Relaxed structures: Pnma IrSi(011) on Fm-3m Cu(111)

2 cells of IrSi(011) on 14 of Cu(111), with [1-11] along [11-2]; the film is strained by +1.7% and −2.4% in the plane and +1.0% along its normal. The learned potential PET-MAD placed the film on the substrate, for up to three pairs of terminations. DFT then relaxed up to 6 Å on each side of the interface, with the rest of the substrate held and the rest of the film rigid, and the same atoms of each slab alone.

The interface (84 Cu, 32 Ir and 32 Si atoms), relaxed in r2SCAN+rVV10:
148
Lattice="-7.5718 -4.3716 0 2.5239 -8.7432 0 0 0 35.84" pbc="T T F"
Cu -5.047 -10.205 6.879
Cu -2.523 -10.205 6.879
Cu -6.309 -8.019 6.879
Cu -3.785 -8.019 6.879
Cu -1.261 -8.019 6.879
Cu 1.262 -8.019 6.879
Cu -5.047 -5.834 6.879
Cu -2.523 -5.834 6.879
Cu 0.001 -5.834 6.879
Cu -6.309 -3.648 6.879
Cu -3.785 -3.648 6.879
Cu -1.261 -3.648 6.879
Cu -2.523 -1.462 6.879
Cu 0.001 -1.462 6.879
Cu -5.048 -11.663 8.906
Cu -3.786 -9.477 8.906
Cu -1.262 -9.477 8.906
Cu -5.048 -7.291 8.906
Cu -2.524 -7.291 8.906
Cu 0 -7.291 8.906
Cu -6.31 -5.106 8.906
Cu -3.786 -5.105 8.906
Cu -1.262 -5.105 8.906
Cu 1.262 -5.106 8.906
Cu -5.048 -2.92 8.906
Cu -2.524 -2.92 8.906
Cu 0 -2.92 8.906
Cu -1.262 -0.734 8.906
Cu -3.781 -10.927 10.939
Cu -5.043 -8.741 10.939
Cu -2.519 -8.741 10.939
Cu 0.005 -8.741 10.939
Cu -6.305 -6.555 10.939
Cu -3.781 -6.555 10.939
Cu -1.257 -6.555 10.939
Cu 1.267 -6.555 10.939
Cu -7.567 -4.369 10.939
Cu -5.043 -4.369 10.939
Cu -2.519 -4.369 10.939
Cu 0.005 -4.369 10.939
Cu -3.781 -2.184 10.939
Cu -1.257 -2.184 10.939
Cu -5.049 -10.225 12.996
Cu -2.531 -10.185 12.961
Cu -6.307 -8.012 13.011
Cu -3.811 -8.017 13
Cu -1.269 -8.003 12.982
Cu 1.259 -8.029 13.005
Cu -5.059 -5.84 13.015
Cu -2.538 -5.83 12.957
Cu 0.007 -5.829 12.984
Cu -6.31 -3.65 12.988
Cu -3.776 -3.648 12.997
Cu -1.256 -3.633 12.977
Cu -2.523 -1.456 13.002
Cu -0.004 -1.456 13.007
Cu -2.503 -11.602 14.963
Cu -3.811 -9.463 15.041
Cu -1.266 -9.437 15.003
Cu -2.567 -7.276 15.002
Cu 0.005 -7.271 15.033
Cu -3.764 -5.118 15.045
Cu -1.293 -5.103 14.96
Cu 1.298 -5.109 15.029
Cu -5.041 -11.702 15.077
Cu -5.042 -7.288 15.149
Cu -6.31 -5.096 15.062
Cu -2.479 -2.907 15.062
Cu 0.013 -2.893 15.061
Cu -1.24 -0.748 15.104
Cu -0.081 -4.463 16.91
Cu -4.996 -4.249 16.922
Cu -3.798 -10.884 17.044
Cu -2.595 -8.688 17.018
Cu 0.028 -8.729 17.027
Cu -1.393 -6.545 16.985
Cu -3.683 -2.142 17.016
Cu 1.288 -6.584 17.097
Cu -2.545 -4.344 17.135
Cu -6.324 -6.543 17.166
Cu -5.138 -8.771 17.269
Cu -3.835 -6.544 17.321
Cu -7.519 -4.362 17.302
Cu -1.231 -2.164 17.331
Si -2.355 -10.139 18.843
Si -0.222 -7.25 18.849
Si -5.375 -5.1 18.935
Si 0.288 -3.575 18.912
Ir -1.407 -5.144 19.373
Ir -3.737 -3.51 19.435
Ir -3.972 -11.722 19.524
Ir -0.108 -9.556 19.516
Ir -2.426 -7.876 19.573
Ir -5.117 -7.353 19.613
Ir 1.349 -5.682 19.611
Ir 0.074 -1.369 19.737
Si -1.643 -2.92 20.409
Si -4.065 -9.418 20.498
Si 1.497 -7.996 20.512
Si -3.478 -5.75 20.486
Si -0.952 -8.638 21.534
Si -0.274 -5.101 21.495
Si -2.787 -11.655 21.552
Si -5.921 -6.441 21.63
Ir -5.708 -8.755 22.296
Ir -1.953 -6.572 22.318
Ir -7 -4.375 22.323
Ir -3.188 -2.203 22.25
Ir -0.491 -2.815 22.529
Ir -3.016 -9.413 22.669
Ir 0.719 -7.244 22.664
Ir -4.293 -5.033 22.68
Si -4.693 -10.931 23.406
Si 0.951 -9.521 23.407
Si -4.077 -7.329 23.426
Si -2.117 -4.34 23.392
Si -1.433 -10.124 24.447
Si -6.481 -7.938 24.447
Si -0.885 -6.506 24.457
Si -5.933 -4.32 24.457
Ir -2.49 -8.025 25.296
Ir 1.276 -5.814 25.271
Ir -3.772 -3.628 25.271
Ir 0.034 -1.468 25.296
Ir -3.602 -10.849 25.496
Ir 0.187 -8.67 25.497
Ir -4.861 -6.485 25.497
Ir -1.078 -4.292 25.496
Si -5.264 -12.321 26.33
Si -4.627 -8.755 26.296
Si -2.74 -5.764 26.33
Si -2.103 -2.197 26.296
Si -1.38 -7.969 27.438
Si -6.427 -5.783 27.438
Si 0.497 -5.006 27.413
Si -4.551 -2.82 27.413
Ir -3.132 -9.467 28.118
Ir -0.608 -2.909 28.118
Ir 0.782 -7.339 28.161
Ir -4.266 -5.153 28.161
Ir -0.374 -10.054 28.313
Ir -5.422 -7.869 28.313
Ir -4.104 -12.247 28.368
Ir -1.58 -5.689 28.368
Si -5.241 -10.147 28.98
Si -3.232 -7.228 28.982
Si -2.717 -3.59 28.98
Si -0.708 -0.671 28.982

The strained slab of Pnma IrSi(011) alone (32 Ir and 32 Si atoms), relaxed in r2SCAN+rVV10:
64
Lattice="-7.5718 -4.3716 0 2.5239 -8.7432 0 0 0 24" pbc="T T F"
Si -2.26 -10.137 6.974
Si -0.308 -7.226 6.962
Si -5.356 -5.04 6.962
Si 0.264 -3.58 6.974
Ir -3.96 -11.656 7.494
Ir -1.435 -5.099 7.493
Ir -0.074 -9.488 7.615
Ir -5.122 -7.302 7.615
Ir 1.255 -5.673 7.722
Ir -3.793 -3.487 7.723
Ir -2.391 -7.917 7.867
Ir 0.133 -1.359 7.867
Si -4.169 -9.42 8.459
Si 1.569 -7.987 8.533
Si -3.478 -5.801 8.532
Si -1.645 -2.863 8.459
Si -2.839 -11.665 9.575
Si -0.315 -5.108 9.574
Si -0.878 -8.683 9.661
Si -5.926 -6.498 9.66
Ir -5.741 -8.791 10.425
Ir -3.217 -2.234 10.425
Ir -1.949 -6.586 10.457
Ir -6.997 -4.4 10.457
Ir -3.029 -9.392 10.603
Ir -0.505 -2.834 10.603
Ir 0.734 -7.244 10.715
Ir -4.314 -5.058 10.714
Si -4.662 -10.918 11.459
Si 0.946 -9.531 11.484
Si -4.102 -7.345 11.484
Si -2.138 -4.361 11.459
Si -1.447 -10.152 12.532
Si -6.495 -7.966 12.532
Si -0.899 -6.535 12.542
Si -5.946 -4.349 12.542
Ir -2.504 -8.053 13.381
Ir 1.262 -5.842 13.356
Ir -3.785 -3.656 13.356
Ir 0.02 -1.496 13.381
Ir -3.616 -10.878 13.581
Ir 0.173 -8.699 13.582
Ir -4.874 -6.513 13.582
Ir -1.092 -4.32 13.581
Si -4.641 -8.783 14.381
Si 2.294 -7.978 14.415
Si -2.754 -5.793 14.415
Si -2.117 -2.226 14.381
Si -1.393 -7.997 15.523
Si -6.441 -5.812 15.523
Si 0.483 -5.035 15.498
Si -4.565 -2.849 15.498
Ir -3.146 -9.495 16.203
Ir 0.768 -7.367 16.246
Ir -4.28 -5.182 16.246
Ir -0.622 -2.938 16.203
Ir -0.388 -10.083 16.398
Ir -5.436 -7.897 16.398
Ir -4.118 -12.275 16.453
Ir -1.594 -5.718 16.453
Si -5.255 -10.176 17.065
Si -3.245 -7.257 17.067
Si -2.731 -3.619 17.065
Si -0.722 -0.699 17.067
